Relaxed structures: Zn0.1875Mg0.8125Se/Zn0.5Cd0.5Se on InP(001)

Each layer is strained to the substrate's lattice, and an alloy is one quasirandom cell.

A superlattice of the two layers (Cd12Mg20Se48Zn16), relaxed in r2SCAN:
96
Lattice="8.3226 0 0 0 8.3226 0 0 0 35.1933" pbc="T T T"
Mg 0.014 4.144 0.748
Mg 4.145 4.142 0.727
Zn 0.024 0.024 0.775
Mg 4.151 0.019 0.762
Se 2.025 0.023 2.212
Se 6.31 0.003 2.171
Se 2.079 4.147 2.236
Se 6.243 4.161 2.199
Mg 2.053 2.081 3.719
Mg 6.277 2.078 3.68
Mg 2.047 6.249 3.688
Mg 6.28 6.248 3.68
Se 4.175 2.078 5.125
Se 4.166 6.246 5.11
Se 8.315 2.083 5.24
Se 8.322 6.239 5.234
Zn 0 0.003 6.598
Mg 4.165 4.165 6.591
Zn 8.321 4.157 6.605
Mg 4.165 8.32 6.584
Se 2.028 0.001 8.001
Se 6.297 0 8.004
Se 2.021 4.159 8.019
Se 6.303 4.16 8.022
Mg 2.04 2.069 9.502
Mg 6.28 2.069 9.5
Mg 2.039 6.251 9.495
Mg 6.281 6.251 9.494
Se 4.161 2.092 10.939
Se 4.162 6.227 10.928
Se 8.32 2.025 11.039
Se 8.319 6.287 11.029
Mg 4.165 4.165 12.449
Mg 4.162 8.316 12.399
Zn 8.313 8.311 12.441
Mg 8.318 4.161 12.461
Se 2.028 8.308 13.831
Se 6.288 8.313 13.85
Se 2.073 4.174 13.93
Se 6.249 4.167 13.948
Mg 2.049 2.048 15.34
Mg 6.279 2.047 15.376
Mg 2.044 6.274 15.391
Mg 6.277 6.272 15.403
Se 4.147 2.064 16.768
Se 4.156 6.253 16.815
Se 0.023 1.969 16.887
Se 0.004 6.356 16.938
Zn 0.024 0.025 18.394
Cd 4.127 0.017 18.425
Cd 0.026 4.141 18.395
Cd 4.126 4.138 18.39
Se 6.361 0.105 19.831
Se 1.951 8.321 19.926
Se 6.236 4.062 19.958
Se 2.079 4.166 20.05
Zn 2.044 2.047 21.328
Zn 6.281 2.046 21.329
Zn 2.042 6.278 21.338
Cd 6.288 6.286 21.365
Se 4.159 1.959 22.61
Se 0.004 2.079 22.733
Se 4.039 6.352 22.745
Se 0.13 6.24 22.868
Zn 0.036 0.039 24.136
Zn 4.121 0.038 24.132
Zn 0.036 4.12 24.144
Cd 4.114 4.112 24.146
Se 6.241 0.006 25.406
Se 2.078 0.124 25.535
Se 6.357 4.164 25.538
Se 1.952 4.05 25.669
Zn 2.045 2.042 27.069
Cd 6.295 2.037 27.091
Cd 2.035 6.293 27.071
Cd 6.293 6.295 27.083
Se 4.046 2.082 28.472
Se 0.132 1.944 28.614
Se 4.161 6.234 28.616
Se 0.006 6.364 28.758
Cd 4.107 0.047 30.146
Cd 0.045 4.107 30.128
Zn 0.045 0.039 30.175
Cd 4.1 4.107 30.16
Se 6.34 0.14 31.556
Se 1.978 0.009 31.708
Se 6.247 4.037 31.679
Se 2.058 4.156 31.828
Cd 6.274 6.291 33.048
Zn 2.052 2.046 33.123
Zn 6.273 2.048 33.096
Zn 2.049 6.279 33.1
Se 4.17 2.059 34.421
Se 8.316 2.014 34.504
Se 4.064 6.259 34.499
Se 0.096 6.314 34.584
